Relaxed point defects in AlAgS2 (Pna21)

Each is one defect in a periodic cell, named by the atoms that it adds and removes. Nearby atoms may have rearranged, and its site needn't be the most stable one. Unless it was free, the lattice is the bulk crystal's, which may come from another functional.

Be in place of one Al atom (Ag16Al15BeS32, charge +1), loosely relaxed in r2SCAN+rVV10:
64
Lattice="-6.5576 -7.9696 6.4408 6.5576 -7.9696 6.4408 -6.5576 7.9696 6.4408" pbc="T T T"
S 0.706 -2.767 2.508
S -2.594 -1.145 2.593
Al -0.414 -0.924 3.144
S -0.365 -0.797 5.405
S -3.821 -3.224 5.451
S -0.61 -5.147 5.636
S 2.625 -6.827 5.742
S -3.841 1.021 5.859
Al 3.76 -4.97 6.403
Ag 0.451 -2.972 6.428
Al -6.028 0.953 6.443
Al -2.773 2.938 6.422
Ag -6.033 4.966 6.432
Al 0.492 -6.964 6.463
Ag -2.645 -1.256 6.547
Be -6.328 -6.809 6.589
Ag -6.202 -3.015 6.597
Al -2.256 -4.154 6.669
S -6.226 -7.041 8.618
S 0.405 -7.088 8.701
S 3.632 -4.863 8.651
S -2.879 -4.796 8.679
S -6.188 0.845 8.692
S -2.88 3.159 8.669
S 0.691 -10.804 8.991
S -2.571 -9.101 8.984
S 0.677 -2.841 8.959
S -5.874 -2.819 9.086
S -2.585 -1.113 9.076
Ag -7.054 3.073 9.529
Al 2.844 -10.96 9.629
Al -3.71 -10.936 9.633
Ag -3.9 -7.031 9.607
Al -0.386 -0.962 9.559
Al -0.42 -8.957 9.651
Ag -7.155 -4.983 9.714
Al -3.718 -2.963 9.708
Al -7.027 -0.979 9.683
Ag -3.849 1.063 9.668
Ag 2.749 -6.956 9.784
Ag -0.538 -4.977 9.759
S -3.693 -11.106 11.891
S -0.349 -8.827 11.903
S -10.243 -3.249 11.856
S -3.553 -3.15 11.943
S -7.042 -0.771 11.941
S -0.015 -0.715 11.856
S -11.298 0.363 11.984
S -0.666 -13.142 12.232
S -3.907 -6.833 12.152
S -7.167 -5.047 12.224
S -0.617 -5.167 12.256
Al -6.068 -6.919 12.799
Ag -2.705 -8.993 12.914
Al -2.778 -5.039 12.897
Ag -5.94 -2.851 12.9
Ag -9.395 -1.096 12.921
Ag -3.078 -1.004 13.053
S -6.246 -7.063 15.033
S -2.914 -4.881 15.154
S -2.613 -9.117 15.44
Al -3.708 -10.986 16.057
Ag -3.909 -6.98 16.093
Ag -7.107 -4.951 16.19

Be in place of one Al atom (Ag16Al15BeS32, charge +3), loosely relaxed in r2SCAN+rVV10:
64
Lattice="-6.5576 -7.9696 6.4408 6.5576 -7.9696 6.4408 -6.5576 7.9696 6.4408" pbc="T T T"
S 0.69 -2.786 2.529
S -2.608 -1.143 2.599
Al -0.431 -0.943 3.17
S -0.369 -0.789 5.427
S -3.835 -3.216 5.467
S -0.615 -5.143 5.638
S 2.624 -6.806 5.717
S -3.845 1.022 5.84
Al 3.783 -4.962 6.363
Ag 0.468 -2.97 6.385
Al -6.028 0.944 6.44
Al -2.781 2.937 6.398
Al 0.495 -6.944 6.474
Be -6.361 -6.834 6.54
Ag -2.658 -1.233 6.528
Ag -6.034 4.898 6.491
Ag -6.184 -3.025 6.623
Al -2.286 -4.194 6.667
S -6.212 -7.076 8.577
S 3.711 -4.859 8.626
S -2.883 3.187 8.648
S 0.429 -7.064 8.719
S -2.878 -4.79 8.7
S -6.165 0.847 8.696
S 0.691 -2.854 8.924
S 0.673 -10.784 8.983
S -2.607 -9.023 8.991
S -5.884 -2.839 9.104
S -2.585 -1.101 9.061
Ag -7.095 3.046 9.534
Al -3.703 -10.907 9.625
Al -0.392 -1.001 9.56
Ag -3.828 1.075 9.636
Al 2.825 -10.965 9.65
Al -0.425 -8.928 9.66
Ag -3.945 -6.964 9.655
Ag -7.1 -5.033 9.708
Al -3.708 -2.952 9.722
Al -7.015 -0.975 9.69
Ag 2.763 -6.916 9.757
Ag -0.538 -4.953 9.751
S -10.265 -3.247 11.832
S -3.679 -11.084 11.884
S -0.351 -8.849 11.915
S -0.026 -0.777 11.882
S -3.536 -3.115 11.962
S -7.029 -0.772 11.955
S -11.306 0.254 11.992
S -0.634 -13.138 12.197
S -3.912 -6.823 12.182
S -0.625 -5.186 12.243
S -7.162 -5.048 12.226
Al -6.071 -6.913 12.83
Ag -2.714 -8.978 12.894
Al -2.777 -5.018 12.905
Ag -5.93 -2.855 12.892
Ag -9.333 -1.148 12.921
Ag -3.112 -0.953 13.079
S -6.233 -7.05 15.097
S -2.933 -4.9 15.169
S -2.603 -9.109 15.431
Al -3.703 -10.989 16.035
Ag -3.935 -7.025 16.1
Ag -7.134 -4.905 16.151

Be in place of one Al atom (Ag16Al15BeS32, charge +2, atomic moments summing to 0.8 μB), loosely relaxed in r2SCAN+rVV10:
64
Lattice="-6.5576 -7.9696 6.4408 6.5576 -7.9696 6.4408 -6.5576 7.9696 6.4408" pbc="T T T"
S 0.709 -2.752 2.497
S -2.602 -1.139 2.588
Al -0.434 -0.937 3.166
S -3.843 -3.236 5.448
S -0.361 -0.795 5.422
S -0.633 -5.172 5.615
S 2.623 -6.816 5.731
S -3.834 1.013 5.86
Al 3.762 -4.964 6.385
Ag 0.438 -2.999 6.392
Al -6.02 0.944 6.445
Al -2.777 2.936 6.418
Ag -6.045 4.94 6.447
Al 0.494 -6.961 6.469
Ag -2.639 -1.266 6.533
Be -6.37 -6.801 6.558
Al -2.301 -4.22 6.64
Ag -6.199 -3.002 6.627
S -6.227 -7.058 8.594
S 3.673 -4.857 8.646
S 0.408 -7.072 8.706
S -2.882 -4.802 8.689
S -6.189 0.845 8.694
S -2.889 3.183 8.664
S 0.686 -2.858 8.925
S 0.679 -10.785 8.971
S -2.598 -9.041 8.993
S -5.869 -2.83 9.101
S -2.583 -1.104 9.069
Al -0.389 -0.995 9.545
Ag -7.059 3.085 9.512
Al 2.826 -10.957 9.627
Al -3.706 -10.911 9.634
Al -0.425 -8.939 9.649
Ag -3.953 -6.981 9.649
Ag -7.126 -5.015 9.709
Al -3.705 -2.958 9.713
Al -7.021 -0.979 9.683
Ag -3.858 1.068 9.656
Ag 2.74 -6.93 9.788
Ag -0.543 -4.97 9.772
S -3.7 -11.097 11.892
S -0.345 -8.835 11.904
S -10.247 -3.244 11.854
S -3.514 -3.133 11.95
S -7.017 -0.783 11.945
S -0.042 -0.747 11.862
S -11.306 0.292 12.003
S -0.663 -13.121 12.204
S -3.906 -6.834 12.18
S -7.161 -5.047 12.224
S -0.612 -5.18 12.256
Al -6.068 -6.916 12.823
Ag -2.695 -8.999 12.919
Al -2.769 -5.035 12.904
Ag -5.906 -2.863 12.884
Ag -9.317 -1.104 12.925
Ag -3.025 -0.975 13.042
S -6.22 -7.063 15.077
S -2.921 -4.885 15.163
S -2.614 -9.103 15.448
Al -3.709 -10.984 16.053
Ag -3.923 -6.976 16.145
Ag -7.117 -4.923 16.162
